Relaxed structures from a DFT study of an adlayer of atomic Ni on Ni-terminated δ-Ni2Si(100) (axes b < a < c)

They can include metastable forms and reference structures, such as a clean host or a free molecule. Learned potentials proposed many of the starting structures, and made any amorphous part.

A slab (Ni66Si24, net moment 5.2 μB), relaxed in rev-vdW-DF2 with the first 32 atoms held:
90
Lattice="10.2355 0 0 -0.551 10.2207 0 0 0 22.5" pbc="T T F"
Ni 0.311 1.679 6
Ni 7.85 4.234 6
Ni 5.154 6.789 6
Ni 2.457 9.344 6
Ni 4.737 0.949 6.646
Ni 2.041 3.504 6.646
Ni 9.58 6.059 6.646
Ni 6.883 8.614 6.646
Si 9.008 0.055 6.872
Si 6.311 2.61 6.872
Si 3.615 5.165 6.872
Si 0.918 7.72 6.872
Si 2.542 1.332 7.232
Si -0.155 3.887 7.232
Si 7.384 6.443 7.232
Si 4.687 8.998 7.232
Ni 8.507 2.226 7.459
Ni 5.81 4.782 7.459
Ni 3.114 7.337 7.459
Ni 0.417 9.892 7.459
Ni 6.777 0.401 8.104
Ni 4.081 2.956 8.104
Ni 1.384 5.511 8.104
Ni 8.923 8.067 8.104
Ni 0.762 2.154 8.508
Ni 8.3 4.709 8.508
Ni 5.604 7.264 8.508
Ni 2.907 9.819 8.508
Ni 9.268 0.329 9.154
Ni 6.571 2.884 9.154
Ni 3.874 5.439 9.154
Ni 1.178 7.994 9.154
Si 2.277 3.774 9.35
Si 4.974 1.198 9.358
Si 9.852 6.329 9.447
Si 7.129 8.871 9.354
Si 8.773 2.527 9.728
Si 6.084 5.045 9.742
Si 3.353 7.586 9.764
Si 0.656 10.147 9.757
Ni 2.775 1.589 10.018
Ni 7.648 6.708 10.014
Ni 4.92 9.241 10.034
Ni 0.103 4.166 10.084
Ni 7.243 0.869 10.493
Ni 4.51 3.44 10.537
Ni 1.818 6.013 10.602
Ni 9.383 8.489 10.595
Ni 5.188 6.786 10.947
Ni 2.47 9.338 10.932
Ni 0.304 1.759 10.961
Ni 7.931 4.288 10.978
Ni 4.701 0.889 11.623
Ni 2.061 3.508 11.603
Ni 6.829 8.625 11.61
Ni 9.649 6.094 11.746
Si 6.332 2.593 11.774
Si 8.985 0.115 11.862
Si 3.658 5.155 11.973
Ni 0.415 9.953 12.176
Ni 5.893 4.764 12.297
Ni 3.18 7.363 12.333
Si 2.588 1.409 12.445
Si 7.445 6.509 12.363
Ni 8.552 2.342 12.484
Si 0.887 7.77 12.517
Si -0.01 3.919 12.639
Si 4.768 9.091 12.582
Ni 6.894 0.6 12.893
Ni 4.223 2.989 12.937
Ni 1.542 5.544 13.031
Ni 8.827 8.299 13.063
Ni 5.4 6.944 13.405
Ni 2.578 9.556 13.354
Ni 0.539 1.804 13.477
Ni 8.201 4.63 13.487
Ni 6.526 2.74 14.006
Ni 9.013 0.293 14.073
Ni 2.151 3.489 14.108
Ni 4.925 0.811 14.229
Ni 3.687 5.397 14.22
Ni -0.263 6.586 14.25
Ni 6.578 8.902 14.214
Ni 2.038 7.399 14.522
Ni 0.429 9.24 14.461
Ni 7.574 6.754 14.591
Ni 2.603 1.24 14.728
Ni 6.002 4.942 14.7
Ni 4.199 8.514 14.733
Ni 4.336 3.112 15.179

A slab (Ni66Si24, net moment 4.7 μB), relaxed in rev-vdW-DF2 with the first 32 atoms held:
90
Lattice="10.2355 0 0 -0.551 10.2207 0 0 0 22.5" pbc="T T F"
Ni 0.311 1.679 6
Ni 7.85 4.234 6
Ni 5.154 6.789 6
Ni 2.457 9.344 6
Ni 4.737 0.949 6.646
Ni 2.041 3.504 6.646
Ni 9.58 6.059 6.646
Ni 6.883 8.614 6.646
Si 9.008 0.055 6.872
Si 6.311 2.61 6.872
Si 3.615 5.165 6.872
Si 0.918 7.72 6.872
Si 2.542 1.332 7.232
Si -0.155 3.887 7.232
Si 7.384 6.443 7.232
Si 4.687 8.998 7.232
Ni 8.507 2.226 7.459
Ni 5.81 4.782 7.459
Ni 3.114 7.337 7.459
Ni 0.417 9.892 7.459
Ni 6.777 0.401 8.104
Ni 4.081 2.956 8.104
Ni 1.384 5.511 8.104
Ni 8.923 8.067 8.104
Ni 0.762 2.154 8.508
Ni 8.3 4.709 8.508
Ni 5.604 7.264 8.508
Ni 2.907 9.819 8.508
Ni 9.268 0.329 9.154
Ni 6.571 2.884 9.154
Ni 3.874 5.439 9.154
Ni 1.178 7.994 9.154
Si 4.967 1.202 9.376
Si 2.303 3.761 9.406
Si 9.851 6.337 9.398
Si 7.115 8.882 9.366
Si 8.769 2.521 9.719
Si 6.083 5.042 9.737
Si 3.343 7.599 9.764
Si 0.666 10.15 9.784
Ni 2.768 1.568 10.017
Ni 0.13 4.173 10.006
Ni 7.65 6.723 9.988
Ni 4.894 9.253 10.069
Ni 7.225 0.868 10.493
Ni 4.49 3.426 10.557
Ni 1.837 6.009 10.604
Ni 9.433 8.504 10.605
Ni 0.306 1.762 10.94
Ni 5.166 6.78 10.915
Ni 7.964 4.309 10.963
Ni 2.445 9.319 10.993
Ni 4.628 0.944 11.642
Ni 6.782 8.61 11.621
Ni 2.103 3.377 11.688
Ni 9.665 6.136 11.685
Si 8.979 0.069 11.804
Si 6.31 2.58 11.767
Si 3.636 5.12 11.97
Ni 5.897 4.769 12.244
Ni 8.528 2.284 12.345
Si -0.08 3.929 12.348
Si 7.468 6.473 12.324
Ni 0.424 10.041 12.296
Ni 3.186 7.348 12.363
Si 0.892 7.774 12.493
Si 4.718 9.137 12.607
Ni 6.893 0.584 12.908
Si 2.723 1.44 12.988
Ni 1.533 5.493 13.004
Ni 8.79 8.271 13.004
Ni 4.356 3.068 13.106
Ni 5.474 6.989 13.315
Ni 0.551 1.972 13.462
Ni 8.193 4.586 13.48
Ni 2.462 9.457 13.492
Ni 9.124 0.263 14.031
Ni 6.564 2.752 13.998
Ni 4.823 0.754 14.111
Ni 2.312 3.522 14.177
Ni 3.74 5.521 14.172
Ni -0.295 6.541 14.244
Ni 6.585 8.911 14.246
Ni 0.275 8.925 14.498
Ni 0.114 4.221 14.587
Ni 6.001 4.967 14.622
Ni 7.587 6.75 14.57
Ni 2.006 7.275 14.56
Ni 8.775 2.505 14.735
Ni 4.179 8.363 14.702

A slab (Ni68Si24, net moment 7.4 μB), relaxed in rev-vdW-DF2 with the first 32 atoms held:
92
Lattice="10.2355 0 0 -0.551 10.2207 0 0 0 22.5" pbc="T T F"
Ni 0.311 1.679 6
Ni 7.85 4.234 6
Ni 5.154 6.789 6
Ni 2.457 9.344 6
Ni 4.737 0.949 6.646
Ni 2.041 3.504 6.646
Ni 9.58 6.059 6.646
Ni 6.883 8.614 6.646
Si 9.008 0.055 6.872
Si 6.311 2.61 6.872
Si 3.615 5.165 6.872
Si 0.918 7.72 6.872
Si 2.542 1.332 7.232
Si -0.155 3.887 7.232
Si 7.384 6.443 7.232
Si 4.687 8.998 7.232
Ni 8.507 2.226 7.459
Ni 5.81 4.782 7.459
Ni 3.114 7.337 7.459
Ni 0.417 9.892 7.459
Ni 6.777 0.401 8.104
Ni 4.081 2.956 8.104
Ni 1.384 5.511 8.104
Ni 8.923 8.067 8.104
Ni 0.762 2.154 8.508
Ni 8.3 4.709 8.508
Ni 5.604 7.264 8.508
Ni 2.907 9.819 8.508
Ni 9.268 0.329 9.154
Ni 6.571 2.884 9.154
Ni 3.874 5.439 9.154
Ni 1.178 7.994 9.154
Si 4.965 1.205 9.376
Si 2.291 3.758 9.372
Si 9.848 6.34 9.431
Si 7.131 8.875 9.358
Si 8.761 2.514 9.727
Si 6.089 5.054 9.739
Si 3.352 7.591 9.755
Si 0.657 10.146 9.778
Ni 2.756 1.565 10.044
Ni 0.116 4.167 10.007
Ni 7.654 6.719 10.018
Ni 4.918 9.256 10.021
Ni 7.237 0.85 10.526
Ni 4.502 3.424 10.503
Ni 1.803 6.016 10.603
Ni 9.412 8.517 10.602
Ni 5.206 6.817 10.948
Ni 0.29 1.742 10.959
Ni 7.956 4.313 10.971
Ni 2.445 9.306 10.969
Ni 4.614 0.912 11.649
Ni 2.058 3.422 11.643
Ni 6.852 8.624 11.624
Si 6.288 2.588 11.749
Ni 9.666 6.135 11.734
Si 8.984 0.077 11.909
Si 3.639 5.141 11.863
Ni 8.477 2.281 12.34
Ni 5.9 4.802 12.27
Ni 3.196 7.318 12.301
Ni 0.437 10.009 12.303
Si -0.093 3.923 12.354
Si 7.443 6.512 12.392
Si 4.718 9.051 12.447
Si 0.958 7.751 12.525
Si 2.623 1.442 12.823
Ni 6.781 0.533 12.92
Ni 4.264 3.098 12.906
Ni 1.581 5.467 13.045
Ni 8.914 8.239 13.02
Ni 5.42 7.033 13.447
Ni 2.604 9.529 13.422
Ni 0.491 1.954 13.473
Ni 8.196 4.579 13.468
Ni 6.498 2.795 14.02
Ni 9.158 0.225 14.143
Ni 3.796 5.36 14.119
Ni 4.667 1.096 14.216
Ni 2.313 3.384 14.248
Ni 6.858 8.82 14.246
Ni -0.091 6.594 14.351
Ni 2.299 7.367 14.523
Ni 0.441 8.954 14.507
Ni 0.112 4.194 14.587
Ni 7.758 6.712 14.626
Ni 6.104 5.038 14.716
Ni 4.55 9.003 14.718
Ni 8.702 2.484 14.773
Ni 6.929 0.714 15.209
Ni 4.511 3.326 15.226

A slab (Ni68Si24, net moment 7.1 μB), relaxed in rev-vdW-DF2 with the first 32 atoms held:
92
Lattice="10.2355 0 0 -0.551 10.2207 0 0 0 22.5" pbc="T T F"
Ni 0.311 1.679 6
Ni 7.85 4.234 6
Ni 5.154 6.789 6
Ni 2.457 9.344 6
Ni 4.737 0.949 6.646
Ni 2.041 3.504 6.646
Ni 9.58 6.059 6.646
Ni 6.883 8.614 6.646
Si 9.008 0.055 6.872
Si 6.311 2.61 6.872
Si 3.615 5.165 6.872
Si 0.918 7.72 6.872
Si 2.542 1.332 7.232
Si -0.155 3.887 7.232
Si 7.384 6.443 7.232
Si 4.687 8.998 7.232
Ni 8.507 2.226 7.459
Ni 5.81 4.782 7.459
Ni 3.114 7.337 7.459
Ni 0.417 9.892 7.459
Ni 6.777 0.401 8.104
Ni 4.081 2.956 8.104
Ni 1.384 5.511 8.104
Ni 8.923 8.067 8.104
Ni 0.762 2.154 8.508
Ni 8.3 4.709 8.508
Ni 5.604 7.264 8.508
Ni 2.907 9.819 8.508
Ni 9.268 0.329 9.154
Ni 6.571 2.884 9.154
Ni 3.874 5.439 9.154
Ni 1.178 7.994 9.154
Si 4.996 1.197 9.38
Si 2.274 3.768 9.402
Si 9.832 6.306 9.402
Si 7.117 8.887 9.38
Si 6.054 5.064 9.72
Si 0.685 10.149 9.721
Si 8.776 2.511 9.762
Si 3.376 7.613 9.767
Ni 2.814 1.602 9.995
Ni 0.077 4.132 10.036
Ni 7.64 6.729 9.994
Ni 4.924 9.247 10.067
Ni 7.229 0.877 10.523
Ni 1.825 5.977 10.543
Ni 4.518 3.432 10.566
Ni 9.375 8.53 10.567
Ni 0.417 1.666 10.936
Ni 7.832 4.338 10.936
Ni 5.195 6.806 10.969
Ni 2.473 9.386 10.969
Ni 4.788 0.904 11.668
Ni 1.944 3.535 11.693
Ni 9.616 5.965 11.693
Ni 6.836 8.663 11.667
Si 9.041 0.097 11.854
Si 6.352 2.644 11.855
Si 3.602 5.183 11.87
Si 0.938 7.708 11.87
Ni 8.685 2.415 12.199
Si 2.609 1.379 12.328
Si 7.427 6.514 12.329
Ni 5.804 4.802 12.353
Ni 3.233 7.462 12.435
Ni 0.437 9.886 12.353
Ni 7.036 0.675 12.941
Si 4.861 9.181 12.871
Ni 4.158 3.006 12.981
Ni 1.592 5.731 13.003
Ni 8.969 8.147 12.981
Si 0.017 4.069 13.162
Ni 0.649 1.911 13.425
Ni 8.063 4.585 13.425
Ni 5.472 7.072 13.452
Ni 2.722 9.678 13.452
Ni 9.239 0.279 14.122
Ni 6.521 2.852 14.123
Ni 3.788 5.435 14.064
Ni 1.179 7.907 14.064
Ni 2.122 3.734 14.232
Ni 9.805 6.153 14.232
Ni 5.051 0.945 14.288
Ni 6.862 8.928 14.287
Ni 2.821 1.549 14.628
Ni 8.872 2.613 14.627
Ni 7.586 6.734 14.628
Ni 6.012 5.05 14.779
Ni 0.673 10.108 14.778
Ni 4.386 3.302 15.235
Ni 9.251 8.392 15.235
Ni 7.257 0.907 15.278

A slab (Ni68Si24, net moment 7.4 μB), relaxed in rev-vdW-DF2 with the first 32 atoms held:
92
Lattice="10.2355 0 0 -0.551 10.2207 0 0 0 22.5" pbc="T T F"
Ni 0.311 1.679 6
Ni 7.85 4.234 6
Ni 5.154 6.789 6
Ni 2.457 9.344 6
Ni 4.737 0.949 6.646
Ni 2.041 3.504 6.646
Ni 9.58 6.059 6.646
Ni 6.883 8.614 6.646
Si 9.008 0.055 6.872
Si 6.311 2.61 6.872
Si 3.615 5.165 6.872
Si 0.918 7.72 6.872
Si 2.542 1.332 7.232
Si -0.155 3.887 7.232
Si 7.384 6.443 7.232
Si 4.687 8.998 7.232
Ni 8.507 2.226 7.459
Ni 5.81 4.782 7.459
Ni 3.114 7.337 7.459
Ni 0.417 9.892 7.459
Ni 6.777 0.401 8.104
Ni 4.081 2.956 8.104
Ni 1.384 5.511 8.104
Ni 8.923 8.067 8.104
Ni 0.762 2.154 8.508
Ni 8.3 4.709 8.508
Ni 5.604 7.264 8.508
Ni 2.907 9.819 8.508
Ni 9.268 0.329 9.154
Ni 6.571 2.884 9.154
Ni 3.874 5.439 9.154
Ni 1.178 7.994 9.154
Si 4.986 1.21 9.358
Si 2.268 3.759 9.373
Si 9.83 6.313 9.371
Si 7.151 8.896 9.43
Si 6.064 5.069 9.728
Si 3.392 7.61 9.739
Si 8.747 2.481 9.778
Si 0.656 10.146 9.755
Ni 2.772 1.591 10.021
Ni 0.059 4.12 10.043
Ni 7.655 6.722 10.007
Ni 4.957 9.275 10.018
Ni 4.54 3.405 10.526
Ni 1.806 5.979 10.503
Ni 7.266 0.852 10.602
Ni 9.342 8.57 10.602
Ni 2.509 9.373 10.948
Ni 0.3 1.641 10.969
Ni 7.829 4.297 10.958
Ni 5.26 6.869 10.971
Ni 4.706 0.959 11.625
Ni 1.919 3.468 11.647
Ni 9.597 5.978 11.642
Si 3.592 5.144 11.748
Ni 6.971 8.69 11.732
Si 6.287 2.633 11.908
Si 0.943 7.696 11.861
Ni 8.527 2.343 12.303
Ni 5.782 4.837 12.34
Ni 3.203 7.359 12.27
Ni 0.499 9.874 12.301
Si 2.571 1.387 12.444
Si 7.446 6.48 12.354
Si 4.748 9.067 12.39
Si 9.048 0.085 12.525
Si -0.072 3.998 12.822
Ni 4.085 3.089 12.92
Ni 1.568 5.653 12.905
Ni 6.768 0.573 13.021
Ni 9.12 8.023 13.045
Ni 0.458 1.864 13.423
Ni 2.727 9.592 13.446
Ni 8.032 4.511 13.472
Ni 5.5 7.136 13.469
Ni 3.802 5.352 14.018
Ni 6.464 2.782 14.141
Ni 1.102 7.918 14.117
Ni 4.714 1.158 14.248
Ni 1.972 3.652 14.215
Ni 9.854 5.94 14.248
Ni 7.447 9.148 14.352
Ni 8.532 1.288 14.507
Ni -0.396 9.922 14.523
Ni 7.653 6.748 14.587
Ni 5.06 9.269 14.623
Ni 2.405 1.339 14.716
Ni 3.408 7.595 14.716
Ni 6.007 5.039 14.772
Ni 4.235 3.273 15.207
Ni 1.816 5.883 15.224

A slab (Ni68Si24, net moment 6.8 μB), relaxed in rev-vdW-DF2 with the first 32 atoms held:
92
Lattice="10.2355 0 0 -0.551 10.2207 0 0 0 22.5" pbc="T T F"
Ni 0.311 1.679 6
Ni 7.85 4.234 6
Ni 5.154 6.789 6
Ni 2.457 9.344 6
Ni 4.737 0.949 6.646
Ni 2.041 3.504 6.646
Ni 9.58 6.059 6.646
Ni 6.883 8.614 6.646
Si 9.008 0.055 6.872
Si 6.311 2.61 6.872
Si 3.615 5.165 6.872
Si 0.918 7.72 6.872
Si 2.542 1.332 7.232
Si -0.155 3.887 7.232
Si 7.384 6.443 7.232
Si 4.687 8.998 7.232
Ni 8.507 2.226 7.459
Ni 5.81 4.782 7.459
Ni 3.114 7.337 7.459
Ni 0.417 9.892 7.459
Ni 6.777 0.401 8.104
Ni 4.081 2.956 8.104
Ni 1.384 5.511 8.104
Ni 8.923 8.067 8.104
Ni 0.762 2.154 8.508
Ni 8.3 4.709 8.508
Ni 5.604 7.264 8.508
Ni 2.907 9.819 8.508
Ni 9.268 0.329 9.154
Ni 6.571 2.884 9.154
Ni 3.874 5.439 9.154
Ni 1.178 7.994 9.154
Si 4.978 1.195 9.371
Si 2.292 3.771 9.361
Si 9.85 6.342 9.431
Si 7.124 8.876 9.364
Si 8.765 2.516 9.732
Si 6.081 5.044 9.739
Si 3.348 7.587 9.774
Si 0.655 10.146 9.761
Ni 2.781 1.583 10.017
Ni 0.112 4.173 10.009
Ni 7.648 6.717 10.002
Ni 4.912 9.232 10.046
Ni 7.224 0.857 10.508
Ni 4.497 3.443 10.537
Ni 1.819 6.008 10.61
Ni 9.399 8.501 10.601
Ni 5.194 6.778 10.948
Ni 0.327 1.751 10.953
Ni 7.943 4.318 10.97
Ni 2.435 9.336 10.955
Ni 4.694 0.865 11.643
Ni 2.058 3.49 11.63
Ni 6.824 8.606 11.628
Ni 9.655 6.144 11.731
Si 8.974 0.07 11.848
Si 6.297 2.578 11.773
Si 3.643 5.146 11.986
Ni 8.516 2.293 12.324
Ni 5.879 4.754 12.296
Ni 3.199 7.361 12.319
Ni 0.389 9.975 12.267
Si -0.095 3.939 12.372
Si 7.436 6.483 12.354
Si 2.578 1.387 12.457
Si 0.924 7.77 12.543
Si 4.786 9.091 12.621
Ni 6.91 0.583 12.947
Ni 4.223 2.973 12.937
Ni 1.536 5.527 13.045
Ni 8.848 8.255 13.055
Ni 5.421 6.95 13.416
Ni 2.584 9.53 13.383
Ni 0.533 1.949 13.467
Ni 8.157 4.567 13.474
Ni 6.48 2.74 14.037
Ni 9.137 0.253 14.078
Ni 4.901 0.823 14.236
Ni 2.245 3.508 14.244
Ni 3.737 5.39 14.229
Ni 6.668 8.865 14.23
Ni -0.176 6.654 14.363
Ni 2.143 7.362 14.55
Ni 0.447 9.114 14.515
Ni 0.067 4.264 14.599
Ni 7.646 6.708 14.587
Ni 2.57 1.221 14.733
Ni 8.724 2.509 14.725
Ni 6.027 4.948 14.735
Ni 4.263 8.556 14.772
Ni 4.373 3.104 15.209

A slab (Ni72Si24, net moment 10.7 μB), relaxed in rev-vdW-DF2 with the first 32 atoms held:
96
Lattice="10.2355 0 0 -0.551 10.2207 0 0 0 22.5" pbc="T T F"
Ni 0.311 1.679 6
Ni 7.85 4.234 6
Ni 5.154 6.789 6
Ni 2.457 9.344 6
Ni 4.737 0.949 6.646
Ni 2.041 3.504 6.646
Ni 9.58 6.059 6.646
Ni 6.883 8.614 6.646
Si 9.008 0.055 6.872
Si 6.311 2.61 6.872
Si 3.615 5.165 6.872
Si 0.918 7.72 6.872
Si 2.542 1.332 7.232
Si -0.155 3.887 7.232
Si 7.384 6.443 7.232
Si 4.687 8.998 7.232
Ni 8.507 2.226 7.459
Ni 5.81 4.782 7.459
Ni 3.114 7.337 7.459
Ni 0.417 9.892 7.459
Ni 6.777 0.401 8.104
Ni 4.081 2.956 8.104
Ni 1.384 5.511 8.104
Ni 8.923 8.067 8.104
Ni 0.762 2.154 8.508
Ni 8.3 4.709 8.508
Ni 5.604 7.264 8.508
Ni 2.907 9.819 8.508
Ni 9.268 0.329 9.154
Ni 6.571 2.884 9.154
Ni 3.874 5.439 9.154
Ni 1.178 7.994 9.154
Si 4.982 1.206 9.359
Si 2.285 3.762 9.359
Si 9.823 6.317 9.359
Si 7.127 8.872 9.358
Si 8.766 2.499 9.74
Si 6.069 5.055 9.74
Si 3.372 7.61 9.74
Si 0.676 10.165 9.74
Ni 2.789 1.593 10.019
Ni 0.092 4.148 10.019
Ni 7.631 6.703 10.02
Ni 4.935 9.258 10.019
Ni 7.222 0.871 10.546
Ni 4.525 3.425 10.547
Ni 1.829 5.981 10.547
Ni 9.368 8.536 10.546
Ni 0.338 1.707 10.981
Ni 7.877 4.262 10.98
Ni 5.18 6.818 10.981
Ni 2.483 9.373 10.981
Ni 4.726 0.936 11.64
Ni 2.03 3.492 11.64
Ni 9.568 6.047 11.639
Ni 6.872 8.603 11.638
Si 9.009 0.056 11.87
Si 6.312 2.611 11.868
Si 3.616 5.166 11.868
Si 0.919 7.721 11.869
Ni 8.536 2.258 12.341
Ni 5.84 4.813 12.341
Ni 3.143 7.368 12.341
Ni 0.447 9.923 12.342
Si 2.591 1.384 12.435
Si -0.105 3.94 12.436
Si 7.434 6.496 12.438
Si 4.738 9.05 12.437
Ni 6.875 0.503 12.959
Ni 4.177 3.058 12.959
Ni 1.48 5.613 12.959
Ni 9.02 8.169 12.959
Ni 0.587 1.969 13.492
Ni 8.125 4.525 13.493
Ni 5.428 7.079 13.493
Ni 2.733 9.635 13.492
Ni 9.198 0.255 14.121
Ni 6.502 2.811 14.12
Ni 3.805 5.365 14.12
Ni 1.108 7.921 14.121
Ni 4.905 1.124 14.286
Ni 2.208 3.68 14.286
Ni 9.746 6.235 14.284
Ni 7.049 8.789 14.283
Ni 2.714 1.513 14.743
Ni 0.016 4.068 14.744
Ni 7.555 6.623 14.746
Ni 4.859 9.178 14.745
Ni 8.698 2.428 14.801
Ni 6.001 4.983 14.801
Ni 3.304 7.538 14.802
Ni 0.608 10.094 14.801
Ni 7.077 0.718 15.281
Ni 4.381 3.273 15.281
Ni 1.684 5.828 15.281
Ni 9.223 8.383 15.28

A slab (Ni72Si24, net moment 11.1 μB), relaxed in rev-vdW-DF2 with the first 32 atoms held:
96
Lattice="10.2355 0 0 -0.551 10.2207 0 0 0 22.5" pbc="T T F"
Ni 0.311 1.679 6
Ni 7.85 4.234 6
Ni 5.154 6.789 6
Ni 2.457 9.344 6
Ni 4.737 0.949 6.646
Ni 2.041 3.504 6.646
Ni 9.58 6.059 6.646
Ni 6.883 8.614 6.646
Si 9.008 0.055 6.872
Si 6.311 2.61 6.872
Si 3.615 5.165 6.872
Si 0.918 7.72 6.872
Si 2.542 1.332 7.232
Si -0.155 3.887 7.232
Si 7.384 6.443 7.232
Si 4.687 8.998 7.232
Ni 8.507 2.226 7.459
Ni 5.81 4.782 7.459
Ni 3.114 7.337 7.459
Ni 0.417 9.892 7.459
Ni 6.777 0.401 8.104
Ni 4.081 2.956 8.104
Ni 1.384 5.511 8.104
Ni 8.923 8.067 8.104
Ni 0.762 2.154 8.508
Ni 8.3 4.709 8.508
Ni 5.604 7.264 8.508
Ni 2.907 9.819 8.508
Ni 9.268 0.329 9.154
Ni 6.571 2.884 9.154
Ni 3.874 5.439 9.154
Ni 1.178 7.994 9.154
Si 4.987 1.21 9.362
Si 2.278 3.754 9.373
Si 9.827 6.323 9.362
Si 7.154 8.9 9.444
Si 6.062 5.066 9.738
Si 3.384 7.603 9.738
Si 8.743 2.48 9.76
Si 0.657 10.142 9.76
Ni 2.781 1.577 10.031
Ni 0.076 4.139 10.031
Ni 7.642 6.725 10.003
Ni 4.956 9.27 10.003
Ni 4.535 3.407 10.534
Ni 1.81 5.989 10.534
Ni 7.238 0.846 10.6
Ni 9.342 8.552 10.601
Ni 0.317 1.685 10.929
Ni 7.859 4.306 10.959
Ni 5.236 6.875 10.971
Ni 2.528 9.357 10.959
Ni 4.725 0.953 11.633
Ni 9.585 6.048 11.633
Ni 1.99 3.451 11.651
Si 3.596 5.145 11.793
Ni 6.96 8.695 11.759
Si 6.305 2.636 11.922
Si 0.945 7.716 11.922
Ni 8.524 2.302 12.235
Ni 0.491 9.914 12.235
Ni 5.803 4.844 12.309
Ni 3.177 7.334 12.309
Si 7.436 6.491 12.368
Si 4.734 9.053 12.369
Si 2.639 1.375 12.514
Si -0.118 3.987 12.514
Si 9.048 0.097 12.581
Ni 4.167 3.087 12.951
Ni 1.51 5.605 12.951
Ni 6.766 0.572 13.063
Ni 9.095 8.065 13.063
Ni 0.537 1.918 13.325
Ni 8.034 4.479 13.471
Ni 5.442 7.094 13.466
Ni 2.691 9.541 13.471
Ni 3.756 5.314 14.068
Ni 6.467 2.772 14.206
Ni 1.072 7.884 14.207
Ni 4.646 1.121 14.3
Ni 2.093 3.559 14.264
Ni 9.757 5.977 14.3
Ni 7.371 9.129 14.419
Ni 8.7 1.546 14.557
Ni 7.54 6.703 14.635
Ni 4.939 9.167 14.635
Ni -0.27 10.047 14.558
Ni 2.316 1.238 14.798
Ni 9.998 3.657 14.799
Ni 5.96 5.004 14.782
Ni 3.328 7.499 14.782
Ni 4.281 3.254 15.276
Ni 1.671 5.728 15.276
Ni 6.706 0.76 15.515
Ni 9.285 8.014 15.515
Ni 8.299 10.108 16.274

A slab (Ni72Si24, net moment 11.1 μB), relaxed in rev-vdW-DF2 with the first 32 atoms held:
96
Lattice="10.2355 0 0 -0.551 10.2207 0 0 0 22.5" pbc="T T F"
Ni 0.311 1.679 6
Ni 7.85 4.234 6
Ni 5.154 6.789 6
Ni 2.457 9.344 6
Ni 4.737 0.949 6.646
Ni 2.041 3.504 6.646
Ni 9.58 6.059 6.646
Ni 6.883 8.614 6.646
Si 9.008 0.055 6.872
Si 6.311 2.61 6.872
Si 3.615 5.165 6.872
Si 0.918 7.72 6.872
Si 2.542 1.332 7.232
Si -0.155 3.887 7.232
Si 7.384 6.443 7.232
Si 4.687 8.998 7.232
Ni 8.507 2.226 7.459
Ni 5.81 4.782 7.459
Ni 3.114 7.337 7.459
Ni 0.417 9.892 7.459
Ni 6.777 0.401 8.104
Ni 4.081 2.956 8.104
Ni 1.384 5.511 8.104
Ni 8.923 8.067 8.104
Ni 0.762 2.154 8.508
Ni 8.3 4.709 8.508
Ni 5.604 7.264 8.508
Ni 2.907 9.819 8.508
Ni 9.268 0.329 9.154
Ni 6.571 2.884 9.154
Ni 3.874 5.439 9.154
Ni 1.178 7.994 9.154
Si 4.983 1.196 9.366
Si 2.283 3.773 9.376
Si 7.139 8.879 9.371
Si 9.85 6.351 9.459
Si 8.753 2.512 9.74
Si 6.072 5.051 9.737
Si 3.354 7.583 9.769
Si 0.659 10.131 9.761
Ni 2.782 1.586 10.004
Ni 0.092 4.173 10.014
Ni 7.651 6.72 10.005
Ni 4.935 9.239 10.026
Ni 7.233 0.845 10.542
Ni 4.507 3.426 10.541
Ni 1.801 5.991 10.611
Ni 9.362 8.527 10.609
Ni 0.334 1.727 10.924
Ni 2.488 9.358 10.93
Ni 7.913 4.347 10.961
Ni 5.236 6.811 10.964
Ni 4.723 0.898 11.644
Ni 2.009 3.491 11.65
Ni 6.901 8.628 11.651
Si 6.293 2.603 11.813
Ni 9.661 6.172 11.769
Si 3.611 5.144 11.906
Si 9.02 0.087 11.991
Ni 8.512 2.306 12.228
Ni 3.208 7.348 12.241
Ni 0.453 9.946 12.22
Ni 5.836 4.785 12.323
Si 2.596 1.399 12.43
Si -0.121 3.983 12.396
Si 7.432 6.504 12.376
Si 4.809 9.044 12.504
Si 0.995 7.782 12.669
Ni 6.897 0.546 12.975
Ni 4.156 3.037 12.963
Ni 1.529 5.543 13.101
Ni 8.966 8.238 13.111
Ni 2.707 9.572 13.334
Ni 0.51 1.944 13.352
Ni 8.085 4.508 13.426
Ni 5.433 7.003 13.482
Ni 6.414 2.774 14.083
Ni 3.801 5.334 14.179
Ni 9.23 0.277 14.298
Ni 4.812 1.011 14.263
Ni 2.151 3.455 14.347
Ni 6.855 8.779 14.314
Ni 7.835 6.578 14.625
Ni 2.497 7.488 14.573
Ni 0.63 9.291 14.595
Ni 2.509 1.155 14.74
Ni 8.632 2.503 14.732
Ni -0.088 4.345 14.684
Ni 0.084 6.831 14.66
Ni 6.071 4.986 14.799
Ni 4.533 8.935 14.79
Ni 6.99 0.706 15.294
Ni 4.348 3.196 15.279
Ni 1.843 5.438 15.544
Ni 8.842 8.503 15.549
Ni 0.525 2.133 15.651
